Relaxed structures: amorphous Ta42Ge28Ti19Zr11 oxide

A learned potential made each cell by melting and quenching, and DFT then relaxed it at 0 K.

A cell of the glass, with its volume free (Ge9O71Ta14Ti6Zr3), relaxed in r2SCAN+rVV10:
103
Lattice="11.2036 0 0 0 11.2036 0 0 0 11.2036" pbc="T T T"
Ti 5.674 5.258 0.245
O 10.981 7.826 0.305
Zr 8.414 2.034 0.375
O 0.149 10.95 0.439
O 1.59 2.156 0.491
O 6.627 1.023 0.578
Ge 3.401 9.544 0.68
O 5.176 9.537 0.833
O 0.596 4.752 1.037
O 4.353 1.698 1.144
Ta 1.437 6.585 1.118
O 6.027 6.865 1.169
O 2.486 8.182 1.166
Ta 6.955 8.486 1.184
O 7.819 3.571 1.54
Ti 2.599 1.545 1.781
O 5.324 4.299 1.839
O 3.182 10.867 1.831
O 9.348 1.119 1.919
O 8.596 7.709 1.856
Ge 10.262 8.134 1.927
Ge 10.695 0.051 2.011
O 2.862 5.755 2.012
Zr 5.425 0.151 2.141
O 7.07 9.912 2.504
O 0.252 7.025 2.592
O 10.43 9.682 2.749
O 0.863 0.78 2.939
O 2.764 2.978 2.856
Ti 3.658 4.516 3.079
Ta 6.861 3.776 3.184
O 6.203 1.641 3.395
O 4.922 10.079 3.73
O 7.663 5.331 3.808
O 5.254 4.434 4.22
O 3.176 0.857 4.445
O 6.931 7.81 4.472
O 7.836 2.927 4.669
O 2.999 4.967 4.726
Ta 6.416 9.653 4.675
Ta 1.23 0.76 4.844
O 7.937 10.929 4.922
Ge 7.117 1.396 5.107
O 10.575 0.743 5.335
O 0.289 4.779 5.332
O 9.457 6.64 5.353
Ta 7.604 6.357 5.51
O 0.911 7.657 5.514
O 5.684 0.471 5.712
O 1.537 2.399 5.671
Ge 4.148 1.316 5.841
O 1.496 10.331 5.752
Ge 11.06 6.344 5.904
Ta 4.418 4.852 6.032
O 4.676 2.921 6.222
O 4.455 6.788 6.192
O 5.663 9.171 6.301
O 6.453 5.054 6.393
O 10.071 9.481 6.449
Ti 9.354 11.181 6.448
Ge 1.151 3.828 6.53
Ge 0.562 9.07 6.499
O 7.879 1.377 6.808
O 7.564 7.402 7.143
O 3.194 0.97 7.234
O 2.559 4.653 7.189
Ta 4.503 8.207 7.514
O 8.557 4.755 7.63
O 11.16 3.371 7.741
O 11.078 6.147 7.736
O 3.408 9.685 7.681
O 7.898 10.097 8.041
O 9.849 0.62 8.08
O 0.933 8.559 8.13
O 4.735 4.826 8.203
Ge 10.119 4.684 8.312
O 3.147 7.109 8.411
Zr 6.786 4.323 8.619
Ti 7.744 0.926 8.668
Ta 7.684 8.423 8.758
Ta 2.854 11.196 8.831
O 5.754 8.189 8.913
O 1.055 0.415 8.957
O 6.019 0.818 9.106
Ta 3.105 5.404 9.106
O 9.285 7.323 9.171
O 7.911 2.668 9.43
Ta 11.088 7.706 9.496
O 1.93 3.954 9.67
O 10.454 9.523 9.656
Ta 10.577 0.162 9.897
O 3.607 1.312 9.901
O 10.354 4.745 10.02
O 6.913 5.629 10.035
O 2.982 9.87 10.248
O 8.662 0.316 10.295
O 1.404 6.54 10.268
O 5.624 3.479 10.367
Ti 5.259 1.744 10.598
O 10.401 2.136 10.679
O 4.069 5.659 10.71
O 7.601 8.85 10.699
Ta 0.534 3.565 10.844

A cell of the glass, with its volume free (Ge9O68Ta12Ti6Zr4), relaxed in r2SCAN+rVV10:
99
Lattice="11.2857 0 0 0 11.2857 0 0 0 11.2857" pbc="T T T"
Ge 7.955 5.843 0.066
O 11.025 2.288 0.242
Zr 3.342 8.551 0.4
O 6.29 0.173 0.515
O 4.487 6.782 0.545
O 2.374 2.448 0.676
O 4.358 4.083 0.684
O 0.306 6.976 0.787
Ge 7.709 8.799 0.832
O 1.275 0.147 0.882
Ti 3.159 0.769 0.902
O 8.558 7.318 1.023
O 3.835 10.251 1.46
O 6.993 5.49 1.562
O 6.098 8.891 1.567
Ta 0.632 1.931 1.927
Ta 5.221 5.262 1.889
O 8.385 10.077 1.897
Ti 5.591 10.624 1.924
O 4.575 1.295 2.045
O 2.468 8.075 2.037
O 11.139 9.344 2.187
Ta 0.71 7.563 2.547
O 10.437 0.946 2.672
O 0.38 3.528 2.796
Ta 9.889 10.447 2.911
O 5.687 3.706 3.03
O 1.961 1.057 3.109
O 1.506 5.905 3.164
Ge 4.479 2.495 3.32
O 3.079 3.544 3.269
O 4.557 6.197 3.382
O 10.348 6.917 3.442
O 5.968 10.756 3.767
Ta 1.624 4.353 4.154
O 1.216 8.484 4.347
O 9.595 9.974 4.653
O 4.268 1.493 4.766
Ti 2.11 0.776 5.029
Ti 10.041 6.218 5.033
O 8.584 5.071 5.084
Ge 4.249 6.006 5.104
O 1.204 2.548 5.169
O 3.385 10.363 5.19
Ge 2.63 8.748 5.331
O 0.031 4.825 5.421
Ta 5.347 11.184 5.419
O 2.781 5.146 5.483
O 4.015 7.701 5.523
O 0.779 11.003 5.456
O 5.522 5.083 5.844
O 7.265 7.23 5.81
O 6.788 0.993 5.857
Ti 7.278 5.459 6.23
O 10.244 7.575 6.159
Ti 11.195 3.139 6.333
Zr 10.847 9.512 6.252
O 9.681 2.233 6.39
O 5.956 9.693 6.415
O 2.694 1.167 6.814
O 1.674 8.474 6.825
Ge 6.719 8.283 7.072
Zr 8.186 1.142 7.235
O 9.496 10.76 7.292
O 0.737 3.093 7.891
O 7.973 5.203 7.904
O 5.486 7.387 7.962
O 8.078 8.614 8.078
O 4.989 0.278 8.197
O 7.277 2.605 8.23
O 11.121 9.411 8.375
Ta 3.191 0.7 8.528
O 2.561 10.22 8.523
Ta 1.566 8.5 8.756
O 7.704 11.279 8.92
Ge 8.076 3.884 9.078
Ta 9.168 9.828 9.134
O 9.72 3.161 9.215
O 0.525 6.945 9.241
O 3.472 2.585 9.274
O 1.146 1.033 9.524
O 4.146 5.278 9.565
O 3.044 7.659 9.715
Ta 0.18 2.824 9.754
Ta 5.028 7.006 9.759
Zr 5.963 10.797 9.961
O 1.316 4.266 10.282
O 6.78 6.732 10.319
O 9.805 8.446 10.317
O 5.038 8.992 10.263
O 10.162 11.09 10.339
Ta 3.194 3.908 10.479
O 7.63 9.572 10.546
O 3.818 0.368 10.561
O 9.586 5.605 10.604
Ge 10.676 6.975 10.58
O 1.394 9.376 10.617
Ge 0.58 10.967 10.618
O 7.459 4.216 10.658

A cell of the glass, with its volume free (Ge9O71Ta14Ti6Zr3), relaxed in r2SCAN+rVV10:
103
Lattice="11.1838 0 0 0 11.1838 0 0 0 11.1838" pbc="T T T"
O 7.711 8.142 0.243
O 10.175 8.96 0.204
O 9.94 5.889 0.369
O 0.799 0.081 0.473
O 5.142 2.418 0.739
Ge 6.634 9.472 0.739
Ti 6.62 3.559 0.77
O 0.881 4.431 0.763
O 10.592 2.574 1.01
Ta 9.344 7.418 1.103
Ge 8.27 1.073 1.198
O 3.539 4.996 1.174
O 1.514 8.775 1.214
O 6.917 11.128 1.222
O 6.144 5.058 1.529
Ti 4.033 1.227 1.813
Ta 0.463 1.298 1.858
O 7.621 2.509 1.91
O 2.261 1.818 1.971
O 9.616 0.459 2.131
O 4.049 10.7 2.289
O 6.402 8.896 2.469
Ta 4.61 5.57 2.65
O 8.172 6.856 2.572
O 10.498 7.83 2.573
O 4.261 7.362 2.749
Ta 0.957 8.794 2.925
O 0.39 10.6 3.057
O 4.851 1.925 3.344
O 3.281 4.575 3.616
Zr 4.531 9.201 3.675
Ta 7.694 8.182 3.808
O 8.623 9.835 3.8
O 11.172 1.796 3.87
O 2.465 9.017 4.039
Ta 9.854 0.076 4.098
O 5.863 5.394 4.089
O 10.588 4.718 4.242
O 5.684 10.73 4.517
O 0.866 7.233 4.558
O 8.659 1.251 4.825
O 6.409 7.878 5.032
Ta 5.141 1.199 5.062
Ti 0.074 3.235 5.115
Ge 10.639 6.29 5.065
O 9.299 7.572 5.124
O 7.643 3.716 5.313
Ge 3.243 4.499 5.356
Ge 6.172 4.623 5.604
O 4.201 8.625 5.618
O 10.549 10.291 5.577
O 3.463 0.74 5.675
O 1.736 3.639 5.69
O 4.733 3.498 5.758
O 3.505 6.134 5.881
Zr 2.269 8.008 6.133
O 6.529 1.423 6.374
Ge 9.862 8.901 6.424
Ta 8.215 2.287 6.464
O 10.257 2.531 6.514
O 10.568 5.551 6.668
Ti 5.199 7.457 6.725
O 6.161 5.767 6.899
O 2.07 9.848 6.911
O 0.033 8.02 6.99
O 8.501 9.354 7.31
Ti 2.904 0.202 7.356
O 1.323 1.171 7.692
O 7.651 3.473 7.845
O 1.696 6.576 7.774
O 6.187 8.392 7.789
O 3.708 7.893 7.883
O 8.858 0.992 8.009
O 3.929 1.876 8.176
Ti 10.909 1.253 8.398
Ta 10.967 6.375 8.382
O 4.255 10.556 8.378
O 9.538 7.459 8.914
Zr 7.749 8.318 8.975
O 9.602 4.899 9.086
Ge 2.481 7.605 9.106
Ta 7.65 4.656 9.307
O 11.023 10.738 9.254
Ge 7.86 0.549 9.411
O 6.307 1.276 9.412
O 7.14 6.392 9.438
O 10.948 2.594 9.577
O 0.739 7.872 9.642
O 0.713 5.145 9.676
Ta 4.674 2.232 9.781
O 7.562 10.104 9.914
O 5.978 3.828 10.016
O 2.55 9.351 10.013
O 3.132 3.399 10.133
Ge 4.093 10.242 10.065
O 3.136 6.524 10.281
Ta 0.554 9.632 10.618
O 8.825 1.193 10.728
O 3.89 0.645 10.838
Ta 10.524 4.056 10.794
Ta 2.401 4.889 10.912
O 8.361 3.922 10.97
O 5.175 9.209 10.983

A cell of the glass, with its volume free (Ge8O66Ta12Ti6Zr4), relaxed in r2SCAN+rVV10:
96
Lattice="11.1485 0 0 0 11.1485 0 0 0 11.1485" pbc="T T T"
O 8.444 2.05 0.11
Ge 9.084 6.62 0.124
O 10.395 7.859 0.221
O 3.346 1.737 0.275
O 6.904 10.077 0.259
Ti 8.542 0.311 0.723
O 2.987 6.642 0.809
O 7.901 7.791 0.886
O 0.736 2.271 0.951
Ti 7.93 3.53 1.015
O 5.285 8.283 1.072
O 8.21 5.412 1.21
O 4.407 10.624 1.185
O 9.951 0.446 1.807
O 6.38 3.33 1.858
Ti 4.313 7.003 1.916
Ta 6.022 10.08 2.156
O 7.365 0.227 2.259
O 9.19 3.231 2.429
O 5.593 5.804 2.503
Zr 7.499 6.885 2.744
Zr 11.14 1.685 2.834
O 3.605 4.13 3.052
O 6.717 8.64 3.217
O 9.379 7.157 3.323
O 3.776 7.814 3.395
O 0.917 3.442 3.509
Ta 5.493 3.951 3.493
O 1.891 1.149 3.699
O 5.185 10.93 3.699
O 7.412 5.11 4.027
O 1.159 6.728 3.976
O 4.545 2.291 4.25
O 6.894 2.615 4.249
Ta 8.754 3.613 4.243
Ta 2.56 3.019 4.254
O 10.863 0.017 4.427
Ti 10.579 6.628 4.528
Ge 2.49 7.711 4.541
O 9.831 2.126 4.7
O 1.991 9.349 4.712
O 10.002 4.916 4.789
Ta 5.919 0.928 4.972
O 7.802 0.583 5.32
O 5.266 4.833 5.266
Zr 1.594 11.076 5.374
O 2.553 4.244 5.683
Ta 9.585 0.421 5.824
O 10.421 7.76 5.928
O 3.094 7.074 6.035
O 7.107 7.181 5.991
O 6.026 10.03 5.957
O 2.444 1.76 6.145
Ti 6.747 5.351 6.059
O 7.981 3.811 6.18
O 5.054 1.167 6.609
O 8.843 9.781 6.612
Ti 2.416 5.594 6.85
Ta 7.14 8.921 6.789
O 0.017 10.607 6.811
O 9.762 1.703 7.229
Ge 10.769 8.888 7.192
O 2.799 10.62 7.22
O 0.628 5.589 7.275
Ge 8.656 3.007 7.607
Ta 3.426 1.273 7.74
O 1.321 8.51 7.685
O 6.36 5.164 7.834
O 7.372 2.069 8.308
O 3.42 5.395 8.322
O 9.306 4.405 8.361
O 6.578 8.834 8.564
O 4.543 2.575 8.732
O 10.003 8.446 8.71
Ta 2.43 9.468 8.849
O 2.074 1.596 9.046
Ta 11.014 5.103 8.999
Ge 6.125 2.466 9.443
O 0.604 3.526 9.406
O 3.896 10.907 9.395
Ge 6.549 5.511 9.504
O 3.422 8.067 9.481
O 1.246 6.35 9.735
O 7.858 6.68 9.813
Ta 3.043 6.112 10.101
O 1.04 9.794 10.083
O 6.748 3.937 10.3
O 5.257 6.394 10.28
Ge 10.508 9.19 10.259
O 9.422 10.495 10.522
O 5.991 1.222 10.644
Zr 6.516 8.338 10.569
Ta 1.881 2.664 10.696
O 10.112 5.354 10.657
O 2.808 4.302 10.765
Ge 4.424 0.479 10.949

A cell of the glass, with its volume free (Ge9O71Ta14Ti6Zr3), relaxed in r2SCAN+rVV10:
103
Lattice="10.9697 0 0 0 10.9697 0 0 0 10.9697" pbc="T T T"
O 4.994 1.961 0.164
O 2.301 2.481 0.212
O 1.255 6.168 0.22
O 3.966 4.919 0.345
O 6.924 4.192 0.572
Ta 3.511 1.06 0.66
Ti 7.523 5.927 0.818
O 9.424 6.445 0.785
O 0.135 8.595 0.822
O 8.852 2.524 0.922
O 7.295 9.341 1.077
Ta 9.254 9.235 1.166
Ta 5.472 8.835 1.388
O 4.538 10.413 1.386
O 5.958 6.692 1.573
O 3.644 7.62 1.735
O 1.8 10.54 1.754
O 9.907 10.837 1.824
Ta 4.232 5.714 2.021
O 2.346 4.56 2.108
Ta 7.813 3.273 2.273
Zr 1.766 8.452 2.3
O 3.567 1.807 2.491
O 0.672 2.117 2.557
O 6.376 2.126 2.632
O 8.166 5.182 2.615
O 9.126 8.155 2.662
O 0.681 6.896 2.817
O 5.424 4.519 2.949
Ta 0.551 0.289 2.984
Ge 1.15 3.721 3.106
O 10.618 4.569 3.105
Ta 9.882 6.335 3.112
O 5.768 8.699 3.411
Ge 4.906 1.802 3.573
O 8.956 2.617 3.642
O 0.515 9.343 3.721
O 3.784 6.203 3.956
O 3.091 8.86 4.02
O 7.357 0.47 4.231
O 4.873 0.227 4.42
O 2.01 0.483 4.385
O 10.168 0.235 4.534
Ge 4.59 7.74 4.474
Ge 8.795 1.288 4.727
O 1.804 3.486 4.676
O 4.681 2.882 4.949
Ta 5.637 4.803 4.908
O 9.755 6.823 4.89
Ta 6.58 9.899 5.046
O 5.93 6.655 5.135
O 8.247 9.115 5.098
O 7.247 4.011 5.191
Ta 3.215 10.406 5.289
Zr 10.253 9.062 5.461
O 4.799 9.006 5.761
Ge 1.252 3.546 6.321
O 8.847 1.802 6.42
O 0.557 7.663 6.43
O 2.015 9.663 6.515
O 0.134 4.811 6.609
O 5.077 4.507 6.734
O 6.625 10.608 6.718
O 0.632 2.013 6.921
O 3.805 0.613 7.043
Ti 4.479 2.534 7.04
O 2.834 3.54 7.033
O 8.438 5.541 6.963
Ti 10.022 6.283 6.991
O 10.529 10.436 7.008
O 6.321 2.07 7.141
O 2.901 6.469 7.067
Zr 7.833 3.7 7.288
O 9.319 8.164 7.29
Ta 2.024 8.055 7.615
Ta 10.214 1.101 7.784
Ti 3.731 5.141 8.004
Ge 6.811 0.648 8.222
O 6.81 8.487 8.293
O 3.632 8.917 8.316
O 9.397 2.967 8.535
Ge 8.475 8.993 8.54
O 8.441 10.808 8.495
Ge 3.935 10.598 8.618
O 4.568 3.061 8.781
O 6.855 4.309 8.859
O 4.842 6.238 8.864
O 10.26 6.173 8.885
O 2.374 4.755 9.196
O 1.073 8.107 9.208
O 5.553 10.874 9.169
Ge 5.957 7.432 9.374
O 7.237 1.835 9.578
O 10.656 1.107 9.659
O 2.983 0.163 9.963
Ti 6.089 3.147 10.019
O 9.275 8.706 10.109
O 7.298 6.638 10.181
Ti 9.866 2.627 10.314
Ta 10.82 7.089 10.401
O 5.137 8.402 10.559
O 0.119 3.815 10.766
Ta 2.031 4.341 10.963

A cell of the glass, with its volume free (Ge9O71Ta14Ti6Zr3), relaxed in r2SCAN+rVV10:
103
Lattice="11.2899 0 0 0 11.2899 0 0 0 11.2899" pbc="T T T"
O 5.869 1.134 0.068
O 7.142 7.41 0.13
Ge 7.251 9.143 0.072
O 3.17 8.766 0.238
Ge 10.481 0.088 0.319
Zr 1.189 3.029 0.283
O 9.044 1.096 0.442
O 0.447 1.255 0.67
Ge 6.191 6.188 0.936
Zr 2.754 6.915 0.879
Ti 4.367 1.469 1.025
O 2.639 4.722 1.26
O 0.874 7.684 1.282
O 10.168 10.089 1.486
O 3.73 11.139 1.501
O 4.741 6.86 1.734
O 7.272 9.815 1.656
O 4.997 3.244 1.804
Ge 8.984 1.887 2.007
O 9.917 3.377 2.032
O 7.346 2.4 2.148
O 7.103 5.324 2.131
Ti 0.109 8.877 2.337
O 1.263 3.074 2.453
O 1.256 10.252 2.61
O 3.354 1.846 2.733
Ta 3.286 3.762 2.742
Ti 2.619 0.048 3.04
Ta 6.486 3.743 3.118
Ge 11.176 3.88 3.146
O 0.205 5.597 3.071
O 2.774 6.9 3.196
O 9.605 8.486 3.195
Zr 8.458 10.173 3.157
O 9.278 0.71 3.268
O 4.839 4.971 3.503
Ge 4.508 6.735 3.757
O 5.406 8.227 3.913
Ge 1.292 6.507 4.118
O 0.444 8.053 4.126
O 3.587 10.285 4.139
O 6.701 10.735 4.082
O 5.643 2.526 4.428
O 2.545 4.351 4.382
O 1.774 1.109 4.532
O 7.798 4.046 4.472
O 10.622 3.545 4.77
Ta 5.274 9.938 4.869
Ti 9.862 7.843 4.973
O 9.322 6.155 5.135
Ge 9.218 4.426 5.377
O 8.47 9.136 5.372
O 4.247 6.455 5.547
O 1.381 6.065 5.781
O 5.049 0.251 6.011
Ta 1.254 0.916 6.275
Ta 5.47 2.079 6.254
Ta 2.753 4.748 6.308
O 0.846 10.414 6.264
O 4.196 3.487 6.41
O 10.806 8.032 6.499
O 2.632 8.367 6.492
O 5.738 8.846 6.496
O 7.199 2.439 6.825
O 1.478 3.498 6.856
O 10.938 1.654 6.956
Ge 1.024 8.803 6.966
O 9.276 3.984 7.065
Ta 4.294 7.621 7.244
Ta 7.835 9.428 7.223
O 2.553 1.101 7.594
O 9.459 10.26 7.744
O 3.295 5.903 7.779
Ta 11.198 3.165 8.128
O 6.795 10.711 8.192
O 5.023 1.704 8.336
O 8.333 8.062 8.267
O 11.228 5.137 8.445
Ta 7.887 3.415 8.48
O 6.229 4.241 8.525
O 5.501 6.785 8.45
O 3.834 8.81 8.711
O 0.653 8.864 8.66
O 3.62 3.672 9.127
Ti 3.191 1.927 9.165
Ta 10.084 9.157 9.226
O 9.777 2.915 9.29
O 7.445 1.827 9.41
O 1.188 2.588 9.441
Ta 4.681 5.271 9.367
Ta 6.026 0.581 9.527
O 8.47 5.012 9.61
O 3.918 0.182 9.833
Ta 10.217 5.538 9.951
O 10.243 7.39 10.114
O 10.944 10.617 10.128
Ti 3.981 9.657 10.266
O 3.388 6.231 10.424
O 8.616 9.66 10.444
O 5.851 9.86 10.503
O 5.709 5.103 10.958
O 3.062 2.203 11.19
O 11.274 4.646 11.229
